Relaxed point defects in Sc2In4O9 (P-3c1)

Each is one defect in a periodic cell, named by the atoms that it adds and removes. Nearby atoms may have rearranged, and its site needn't be the most stable one. Unless it was free, the lattice is the bulk crystal's, which may come from another functional.

One interstitial Mg atom (In32MgO72Sc16, charge +2), loosely relaxed in r2SCAN:
121
Lattice="10.8826 0 0 5.4413 9.4246 0 0 0 14.5235" pbc="T T T"
Mg 5.427 0.015 0.005
In 5.447 3.178 0.373
In 10.87 3.154 0.36
In 13.603 7.839 0.37
In 8.12 7.871 0.372
O 3.728 0.153 1.195
O 8.973 0.185 1.218
O 6.401 1.416 1.194
O 1.096 1.526 1.211
O 3.509 2.997 1.219
O 8.905 3.011 1.21
O 6.295 4.91 1.213
O 11.726 4.928 1.211
O 3.794 6.239 1.214
O 9.247 6.284 1.22
O 6.196 7.74 1.214
O 11.6 7.895 1.196
Sc 10.862 0.009 2.11
Sc 8.15 4.735 2.111
Sc 13.598 4.72 2.109
Sc 5.432 0.009 2.529
In 2.698 1.594 2.766
In 8.164 1.589 2.766
In 5.428 6.296 2.777
In 10.866 6.279 2.768
O 10.096 1.38 3.614
O 7.327 3.343 3.604
O 12.794 3.37 3.614
O 4.284 4.718 3.622
O 9.721 4.711 3.615
O 7.366 6.095 3.622
O 12.804 6.128 3.605
O 15.518 8.075 3.623
O 7.038 9.416 3.605
O 7.039 0.074 3.774
O 4.571 1.373 3.776
O 10.12 8.012 3.775
In 5.425 3.174 4.54
In 10.87 3.154 4.497
In 8.134 7.852 4.541
In 13.61 7.859 4.541
Sc 10.874 0.012 5.164
Sc 8.148 4.722 5.165
Sc 13.589 4.728 5.164
Sc 5.426 0.014 5.379
O 11.652 1.717 6.03
O 9.233 3.196 6.031
O 11.723 4.55 6.03
O 14.382 6.416 6.049
O 6.219 1.735 6.098
O 3.785 3.222 6.061
O 6.288 4.565 6.05
O 8.913 6.409 6.06
O 6.497 7.905 6.05
O 11.966 7.895 6.099
O 8.983 9.261 6.097
O 14.472 9.256 6.061
In 2.689 1.609 6.909
In 8.181 1.587 6.909
In 5.427 6.296 6.935
In 10.858 6.268 6.909
In 5.44 3.182 7.628
In 10.869 3.155 7.601
In 13.61 7.84 7.627
In 8.118 7.862 7.627
O 7.315 0.189 8.439
O 4.332 1.556 8.438
O 10.08 7.715 8.439
O 1.827 0.193 8.475
O 9.802 1.544 8.486
O 1.915 3.033 8.486
O 7.386 3.041 8.476
O 4.575 4.899 8.506
O 10.01 4.884 8.486
O 12.513 6.227 8.474
O 7.064 6.253 8.505
O 4.647 7.733 8.506
Sc 5.429 0.012 9.155
Sc 10.866 0.013 9.373
Sc 8.151 4.728 9.372
Sc 13.591 4.722 9.371
In 2.688 1.59 9.996
In 8.165 1.597 9.996
In 5.428 6.296 10.04
In 10.874 6.275 9.995
O 6.179 1.439 10.76
O 11.73 8.074 10.759
O 9.261 9.374 10.76
O 9.262 0.034 10.932
O 11.664 1.375 10.915
O 3.494 3.322 10.931
O 8.933 3.355 10.914
O 6.578 4.738 10.922
O 12.013 4.732 10.913
O 8.972 6.107 10.931
O 14.387 6.079 10.921
O 6.204 8.069 10.921
In 5.432 3.17 11.77
In 10.871 3.154 11.76
In 8.134 7.861 11.769
In 13.603 7.855 11.769
Sc 5.429 0.012 12.002
Sc 10.879 0.015 12.426
Sc 8.151 4.716 12.425
Sc 13.583 4.731 12.426
O 4.7 1.555 13.34
O 10.104 1.709 13.323
O 7.053 3.169 13.318
O 12.506 3.211 13.323
O 4.572 4.522 13.326
O 10.005 4.542 13.323
O 7.394 6.44 13.327
O 12.79 6.454 13.318
O 15.204 7.924 13.325
O 9.9 8.036 13.341
O 7.327 9.265 13.317
O 12.572 9.299 13.34
In 2.698 1.611 14.164
In 8.181 1.581 14.163
In 5.428 6.296 14.174
In 10.852 6.274 14.165
